Relaxed point defects in DyNbO4 (I41/a)

Each is one defect in a periodic cell, named by the atoms that it adds and removes. Nearby atoms may have rearranged, and its site needn't be the most stable one. Unless it was free, the lattice is the bulk crystal's, which may come from another functional.

One interstitial Cl atom (ClDy10Nb10O40, charge +1), loosely relaxed in HSE06:
61
Lattice="7.7867 2.5956 -5.4826 -2.5956 7.7867 -5.4826 7.7867 2.5956 5.4826" pbc="T T T"
O 6.179 10.305 -7.889
O 4.299 7.824 -7.697
Dy 7.725 6.454 -6.883
Nb 5.236 9.103 -6.769
Dy 2.579 6.519 -6.558
O 1.339 8.162 -5.869
O 9.125 9.976 -5.925
O 6.502 8.092 -5.794
O 6.458 5.495 -5.121
O 8.921 7.263 -5.09
O -1.279 7.476 -5.102
O 6.526 10.679 -5.148
O 11.822 10.902 -5.076
O 1.253 5.543 -5.026
O 3.93 7.464 -5.031
Nb 10.225 6.162 -4.359
Nb 10.475 11.911 -4.286
Dy 2.53 3.876 -4.117
Dy 7.761 3.871 -4.113
Nb -0.061 6.502 -4.057
Nb 5.255 6.497 -4.08
Dy 7.765 9.046 -4.132
Dy 2.66 9.128 -4.101
Cl 10.428 9.002 -3.58
O 11.323 7.502 -3.421
O 9.432 10.634 -3.29
O 6.112 2.722 -3.127
O 9.436 5.024 -3.14
O -0.955 5.159 -3.097
O 4.186 5.25 -3.149
O 1.013 7.743 -3.117
O 6.151 7.822 -3.095
O 3.516 2.634 -2.444
O 1.625 5.108 -2.368
O 12.042 5.185 -2.439
O 6.804 5.258 -2.419
O 13.783 7.809 -2.353
O 3.565 7.889 -2.372
O 6.951 10.365 -2.349
O 8.678 7.754 -2.214
Nb 2.592 6.502 -1.532
Nb 2.668 1.315 -1.413
Dy 10.411 3.841 -1.391
Dy 5.168 3.954 -1.405
Nb 12.913 6.472 -1.38
Dy 5.236 9.123 -1.387
Nb 7.735 6.469 -1.295
O 3.878 5.628 -0.491
O 1.369 2.263 -0.354
O 9.044 5.465 -0.354
O 14.222 5.529 -0.356
O 11.604 7.43 -0.421
O 6.538 2.338 -0.34
O 6.473 7.486 -0.323
O 3.9 2.848 0.198
O 11.686 4.939 0.221
O 6.467 4.909 0.319
Nb 7.786 3.894 1.245
Dy 5.239 6.544 1.329
O 6.902 2.666 2.349
O 8.664 5.133 2.346

One interstitial Cl atom (ClDy10Nb10O40, atomic moments summing to 0.9 μB), loosely relaxed in HSE06:
61
Lattice="7.7867 2.5956 -5.4826 -2.5956 7.7867 -5.4826 7.7867 2.5956 5.4826" pbc="T T T"
O 6.262 10.228 -7.999
O 4.164 7.854 -7.836
Dy 7.702 6.425 -6.89
Nb 5.168 9.19 -6.817
O 9.004 9.831 -6.055
O 6.372 8.038 -5.925
O 1.35 8.156 -5.877
O 6.286 10.545 -5.345
O -1.198 7.464 -5.183
O 6.365 5.467 -5.108
O 3.829 7.397 -5.073
O 8.942 7.359 -5.108
O 11.723 10.858 -5.019
Dy 7.786 9.055 -4.174
Dy 7.789 3.899 -4.146
Dy 2.544 3.974 -4.076
Nb -0.06 6.428 -4.107
Nb 5.149 6.503 -4.102
Nb 10.306 6.505 -4.147
Dy 2.598 9.095 -4.089
Nb 10.634 11.559 -3.732
O -0.994 5.094 -3.181
O 9.473 5.11 -3.171
O 1.025 7.695 -3.193
O 6.113 7.82 -3.187
O 11.24 7.76 -3.131
O 9.557 10.11 -3.114
O 4.136 5.275 -3.032
O 6.394 2.566 -2.807
O 1.564 5.1 -2.429
O 6.797 5.209 -2.398
O 8.679 7.689 -2.388
O 6.905 10.373 -2.423
O 3.563 7.836 -2.34
O 13.765 7.814 -2.319
O 3.574 2.558 -2.243
O 12.134 5.084 -2.135
Dy 10.336 3.77 -1.598
Nb 2.58 6.439 -1.523
Dy 5.23 9.115 -1.422
Nb 2.575 1.247 -1.307
Dy 5.146 3.909 -1.329
Nb 7.73 6.465 -1.344
Dy 10.34 9.002 -1.341
Nb 13.016 6.471 -1.215
O 14.644 5.718 -0.575
O 1.315 2.278 -0.365
O 8.999 5.44 -0.409
O 6.403 7.422 -0.395
O 11.55 7.383 -0.366
O 6.419 2.247 -0.311
O 3.773 5.56 -0.349
O 8.983 8.072 0.33
O 6.406 4.853 0.368
O 3.915 2.989 0.471
O 12.707 5.471 0.743
Cl 10.959 4.116 0.853
Nb 7.754 3.869 1.246
Dy 5.128 6.436 1.394
O 6.876 2.61 2.288
O 8.624 5.143 2.317

One interstitial Cl atom (ClDy10Nb10O40, charge -1), loosely relaxed in HSE06:
61
Lattice="7.7867 2.5956 -5.4826 -2.5956 7.7867 -5.4826 7.7867 2.5956 5.4826" pbc="T T T"
O 6.268 10.134 -7.98
O 4.167 7.854 -7.84
Dy 7.716 6.392 -6.907
Nb 5.1 9.188 -6.774
O 8.944 9.747 -6.101
O 6.334 7.981 -5.932
O 1.276 8.204 -5.884
O 3.87 4.983 -5.79
O 6.197 10.506 -5.369
O 6.464 5.472 -5.108
O 8.942 7.328 -5.117
O -1.239 7.387 -5.148
O 3.788 7.519 -5.114
O 11.697 10.955 -4.99
O 4.988 3.063 -4.675
Dy 7.751 3.831 -4.159
Nb 5.133 6.521 -4.247
Dy 7.775 9.041 -4.187
Dy 2.693 3.918 -4.126
Nb -0.061 6.38 -4.119
Nb 10.269 6.502 -4.097
Dy 2.544 9.139 -4.08
Nb 10.569 11.702 -3.751
O -0.939 5.004 -3.209
O 9.473 5.039 -3.185
O 1.022 7.661 -3.205
O 6.073 7.773 -3.232
O 4.184 5.362 -3.057
O 11.188 7.81 -3.125
O 9.534 10.184 -3.084
O 6.426 2.564 -2.727
O 1.634 5.033 -2.475
O 8.676 7.652 -2.423
O 6.876 10.28 -2.428
O 3.64 2.586 -2.268
O 6.87 5.16 -2.33
O 13.755 7.791 -2.294
O 3.487 7.896 -2.327
O 12.092 5.114 -2.05
Dy 10.308 3.721 -1.585
Nb 2.569 6.434 -1.57
Nb 2.556 1.251 -1.42
Dy 5.208 9.066 -1.433
Dy 10.324 9.058 -1.352
Dy 5.158 3.966 -1.308
Nb 7.754 6.453 -1.311
Nb 13.058 6.447 -1.108
O 14.758 5.74 -0.678
O 1.374 2.24 -0.382
O 9.063 5.449 -0.393
O 3.799 5.645 -0.38
O 6.393 7.401 -0.407
O 6.337 2.285 -0.299
O 8.997 8.053 0.29
O 6.435 4.888 0.41
O 3.928 3.091 0.521
Cl 10.905 3.989 0.865
Nb 7.737 3.848 1.279
Dy 5.087 6.457 1.431
O 6.855 2.573 2.267
O 8.696 5.05 2.374
